Relaxed structures from a DFT study of V vacancy in Al3V (I4/mmm)

They can include metastable forms and reference structures, such as a clean host or a free molecule. Learned potentials proposed many of the starting structures, and made any amorphous part.

A periodic cell (Al81V26), relaxed in r2SCAN:
107
Lattice="0 -11.2342 0 -11.2342 0 0 5.6171 -5.6171 -12.3617" pbc="T T T"
Al -3.745 -14.984 -12.358
V -5.613 -13.104 -12.356
V -1.875 -13.104 -12.356
Al 0.005 -11.235 -12.358
Al 3.741 -11.234 -12.358
V -5.614 -9.365 -12.356
V -1.875 -9.365 -12.356
Al -3.744 -7.485 -12.358
Al -3.744 -11.234 -12.327
Al -5.623 -14.98 -10.292
Al -1.866 -14.981 -10.292
Al 1.872 -14.98 -10.303
Al -3.744 -13.128 -10.324
Al 0.001 -13.113 -10.292
Al 3.744 -13.113 -10.292
Al -5.638 -11.235 -10.324
Al -1.851 -11.234 -10.324
Al 1.872 -11.235 -10.309
Al 0.001 -9.356 -10.292
Al 3.744 -9.357 -10.292
Al -3.745 -9.341 -10.324
Al -5.623 -7.489 -10.291
Al -1.867 -7.489 -10.292
Al 1.873 -7.49 -10.303
Al -3.745 -5.617 -10.309
Al 0.001 -5.618 -10.303
Al 3.744 -5.617 -10.303
V -7.488 -14.977 -8.241
V -3.744 -14.971 -8.242
Al -5.565 -13.056 -8.242
Al -1.923 -13.056 -8.241
Al 1.871 -13.11 -8.241
V -7.481 -11.235 -8.242
V -0.009 -11.234 -8.241
Al -5.566 -9.414 -8.241
Al -1.924 -9.413 -8.241
Al 1.873 -9.359 -8.241
V -7.487 -7.492 -8.241
V -3.745 -7.498 -8.241
V -0.002 -7.492 -8.241
Al -5.621 -5.617 -8.241
Al -1.869 -5.619 -8.241
Al 1.872 -5.618 -8.241
V -0.002 -3.744 -8.241
Al -7.49 -13.113 -6.191
Al -3.744 -13.129 -6.158
Al 0 -13.113 -6.191
Al -5.638 -11.235 -6.159
Al -1.851 -11.235 -6.159
Al 1.873 -11.235 -6.173
Al -7.49 -9.357 -6.19
Al 0.001 -9.356 -6.191
Al -3.745 -9.341 -6.159
Al -5.623 -7.489 -6.19
Al -1.867 -7.489 -6.19
Al 1.873 -7.49 -6.179
Al -7.49 -5.617 -6.179
Al -3.745 -5.617 -6.173
Al 0.001 -5.618 -6.179
Al -5.623 -3.746 -6.191
Al -1.866 -3.746 -6.191
Al 1.872 -3.745 -6.179
Al -3.744 -11.235 -4.156
V -5.614 -13.103 -4.127
V -1.875 -13.104 -4.127
Al -7.494 -11.234 -4.125
Al 0.005 -11.235 -4.125
V -9.361 -9.359 -4.116
V -5.614 -9.365 -4.127
V -1.875 -9.365 -4.127
Al -7.487 -7.492 -4.121
Al -3.744 -7.486 -4.125
Al -0.002 -7.492 -4.122
V -9.361 -5.617 -4.115
V -5.619 -5.618 -4.115
V -1.869 -5.617 -4.115
Al -7.487 -3.743 -4.122
Al -3.744 -3.75 -4.124
Al -0.002 -3.743 -4.121
V -9.361 -1.875 -4.115
Al -9.362 -11.235 -2.06
Al -5.614 -11.234 -2.059
Al -1.874 -11.235 -2.059
Al -7.492 -9.365 -2.06
Al -3.744 -9.364 -2.059
Al 0.003 -9.365 -2.06
Al -9.361 -7.487 -2.062
Al -5.614 -7.487 -2.06
Al -1.875 -7.487 -2.06
Al -7.491 -5.617 -2.062
Al -3.744 -5.617 -2.06
Al 0.003 -5.617 -2.062
Al -9.361 -3.747 -2.062
Al -5.614 -3.748 -2.06
Al -1.875 -3.748 -2.06
Al -7.492 -1.869 -2.06
Al -3.744 -1.87 -2.059
Al 0.003 -1.87 -2.06
V -7.486 -11.234 -0.005
V -3.744 -11.234 -0.005
V -0.002 -11.235 -0.005
Al -5.619 -9.36 0.001
Al -1.87 -9.36 0.001
V -3.744 -7.492 -0.005
V -3.745 -3.742 -0.005
Al -5.619 -1.875 0.001
Al -1.87 -1.875 0.001

A periodic cell (Al81V26), relaxed in r2SCAN:
107
Lattice="0 -11.2342 0 -11.2342 0 0 5.6171 -5.6171 -12.3617" pbc="T T T"
V 1.865 -13.105 -12.358
Al 3.742 -11.231 -12.359
Al -3.741 -14.981 -12.344
Al -0.002 -14.982 -12.35
V -5.611 -13.102 -12.343
V -1.875 -13.102 -12.326
Al -3.75 -11.231 -12.32
Al 0.012 -11.233 -12.331
V -1.868 -9.368 -12.337
Al -5.631 -14.99 -10.301
Al 1.878 -14.992 -10.298
Al -3.74 -13.145 -10.266
Al 0.003 -13.135 -10.294
Al 3.725 -13.117 -10.289
Al -5.649 -11.23 -10.305
Al -1.828 -11.24 -10.304
Al 1.891 -11.224 -10.329
Al 3.734 -9.351 -10.293
Al -3.745 -9.323 -10.312
Al 0.027 -9.316 -10.345
Al -5.627 -7.487 -10.306
Al -1.867 -7.479 -10.298
Al 1.886 -7.482 -10.306
Al -3.751 -5.62 -10.305
Al 0.01 -5.621 -10.314
Al 3.742 -5.621 -10.315
Al -1.866 -14.99 -10.246
Al -5.676 -13.144 -8.243
V -1.82 -13.038 -8.246
Al 1.783 -13.049 -8.242
Al -3.674 -11.227 -8.243
V 3.703 -11.245 -8.242
Al -1.731 -9.382 -8.242
Al 1.795 -9.425 -8.242
Al -5.65 -9.348 -8.242
V -3.736 -7.492 -8.242
V 0.02 -7.487 -8.242
V 3.726 -7.49 -8.242
Al -5.636 -5.629 -8.242
Al -1.861 -5.62 -8.242
Al 1.885 -5.629 -8.242
V -3.769 -3.766 -8.243
V 0.039 -3.788 -8.243
V 3.719 -3.756 -8.242
Al -7.51 -13.117 -6.196
Al -3.739 -13.145 -6.219
Al 0.002 -13.136 -6.191
Al -5.649 -11.231 -6.18
Al -1.828 -11.242 -6.182
Al 1.891 -11.224 -6.156
Al -7.5 -9.352 -6.192
Al -3.745 -9.323 -6.173
Al -5.627 -7.487 -6.179
Al -1.867 -7.479 -6.187
Al 1.886 -7.482 -6.179
Al -7.492 -5.621 -6.171
Al -3.75 -5.62 -6.18
Al 0.01 -5.621 -6.171
Al -5.631 -3.755 -6.184
Al -1.866 -3.755 -6.238
Al 1.878 -3.757 -6.187
Al 0.027 -9.316 -6.14
V -1.875 -13.102 -4.158
Al -3.75 -11.231 -4.165
Al 0.012 -11.233 -4.154
V -5.611 -13.102 -4.142
V 1.865 -13.105 -4.127
Al -7.492 -11.231 -4.126
V -9.356 -9.352 -4.102
V -5.617 -9.357 -4.12
V -1.868 -9.368 -4.148
Al -7.488 -7.491 -4.108
Al -3.741 -7.484 -4.12
Al 0.005 -7.48 -4.116
V -9.355 -5.616 -4.098
V -5.621 -5.618 -4.107
V -1.871 -5.613 -4.118
Al -7.491 -3.739 -4.121
Al -3.741 -3.747 -4.141
Al -0.002 -3.747 -4.136
Al -9.362 -11.23 -2.058
Al -5.612 -11.229 -2.068
Al -1.872 -11.231 -2.071
Al -7.489 -9.362 -2.054
Al -3.748 -9.366 -2.066
Al 0.005 -9.363 -2.058
Al -5.614 -7.485 -2.055
Al -1.87 -7.482 -2.058
Al -7.489 -5.614 -2.053
Al -3.745 -5.613 -2.066
Al 0.005 -5.612 -2.055
Al -9.365 -3.748 -2.057
Al -5.612 -3.746 -2.066
Al -1.872 -3.745 -2.07
Al -7.487 -1.865 -2.065
Al -3.745 -1.865 -2.078
Al 0.003 -1.868 -2.068
Al -9.362 -7.482 -2.046
V -7.488 -11.23 -0.005
V -3.738 -11.233 -0.025
V -0.005 -11.235 -0.016
Al -1.874 -9.356 -0.002
V -3.739 -3.734 -0.021
V 0 -3.739 -0.004
Al -9.358 -1.867 -0.004
Al -5.612 -1.863 -0.008
Al -1.871 -1.874 -0.015

A periodic cell (Al81V26), relaxed in r2SCAN:
107
Lattice="0 -11.2342 0 -11.2342 0 0 5.6171 -5.6171 -12.3617" pbc="T T T"
Al -3.738 -7.485 -12.36
Al -0.005 -7.485 -12.359
Al -3.739 -14.988 -12.341
Al -0.004 -14.988 -12.34
V -5.609 -13.109 -12.349
V -1.872 -13.103 -12.316
V 1.866 -13.109 -12.349
Al -3.76 -11.235 -12.332
Al 0.017 -11.235 -12.332
V -1.871 -9.378 -12.317
Al -5.619 -14.995 -10.3
Al 1.876 -14.994 -10.3
Al -3.739 -13.147 -10.273
Al -0.004 -13.147 -10.272
Al 3.746 -13.121 -10.291
Al -5.643 -11.223 -10.321
Al -1.872 -11.235 -10.347
Al 1.9 -11.224 -10.321
Al 3.746 -9.35 -10.306
Al -3.767 -9.309 -10.333
Al 0.023 -9.309 -10.332
Al -5.633 -7.476 -10.309
Al 1.89 -7.476 -10.309
Al -3.742 -5.633 -10.302
Al -0.001 -5.633 -10.302
Al 3.746 -5.615 -10.318
Al -1.872 -15 -10.237
Al -1.872 -7.532 -10.22
Al -5.607 -13.118 -8.243
Al 1.865 -13.118 -8.243
V -1.873 -13.018 -8.244
V 3.746 -11.237 -8.243
Al -3.555 -11.047 -8.243
Al -0.189 -11.05 -8.243
Al -5.636 -9.328 -8.242
Al 1.893 -9.329 -8.243
V -3.8 -7.473 -8.243
V 0.057 -7.472 -8.243
V 3.746 -7.474 -8.243
Al -1.872 -5.672 -8.243
Al -5.632 -5.625 -8.243
Al 1.89 -5.624 -8.243
V -3.773 -3.789 -8.243
V 0.03 -3.788 -8.243
V 3.746 -3.753 -8.243
Al -1.871 -7.532 -6.265
Al -7.488 -13.121 -6.195
Al -3.738 -13.147 -6.212
Al -0.005 -13.147 -6.213
Al -5.643 -11.224 -6.164
Al 1.9 -11.224 -6.165
Al -7.489 -9.35 -6.179
Al -3.766 -9.309 -6.152
Al 0.023 -9.309 -6.153
Al -5.633 -7.475 -6.176
Al 1.89 -7.476 -6.176
Al -7.489 -5.615 -6.168
Al -3.742 -5.633 -6.183
Al -0.001 -5.633 -6.183
Al -5.619 -3.76 -6.185
Al -1.872 -3.765 -6.249
Al 1.876 -3.76 -6.185
Al -1.872 -11.236 -6.139
V -1.872 -13.103 -4.169
Al -3.76 -11.235 -4.153
Al 0.017 -11.235 -4.154
V -1.871 -9.378 -4.168
V -5.609 -13.109 -4.136
V 1.866 -13.109 -4.136
Al -7.489 -11.238 -4.115
V -9.355 -9.36 -4.111
V -5.622 -9.36 -4.111
Al -7.489 -7.492 -4.105
Al -3.738 -7.485 -4.126
Al -0.005 -7.485 -4.126
V -9.355 -5.619 -4.101
V -5.622 -5.619 -4.101
V -1.871 -5.618 -4.123
Al -3.739 -3.754 -4.145
Al -0.004 -3.754 -4.145
Al -7.488 -3.741 -4.12
Al -9.361 -11.234 -2.058
Al -5.616 -11.234 -2.058
Al -1.872 -11.233 -2.074
Al -3.75 -9.368 -2.061
Al 0.008 -9.368 -2.062
Al -9.364 -7.486 -2.05
Al -5.613 -7.486 -2.05
Al -1.872 -7.488 -2.063
Al -7.489 -5.616 -2.05
Al -3.744 -5.617 -2.066
Al 0.001 -5.617 -2.066
Al -9.368 -3.75 -2.062
Al -5.609 -3.751 -2.062
Al -1.872 -3.748 -2.075
Al -7.489 -1.87 -2.06
Al -3.747 -1.869 -2.073
Al 0.004 -1.869 -2.073
Al -7.489 -9.366 -2.049
V -3.738 -11.236 -0.023
V -0.005 -11.236 -0.023
Al -1.871 -9.358 -0.004
Al -1.871 -5.621 -0.009
V -3.738 -3.743 -0.013
V -0.005 -3.742 -0.013
Al -1.872 -1.875 -0.018
V -7.489 -0.001 0
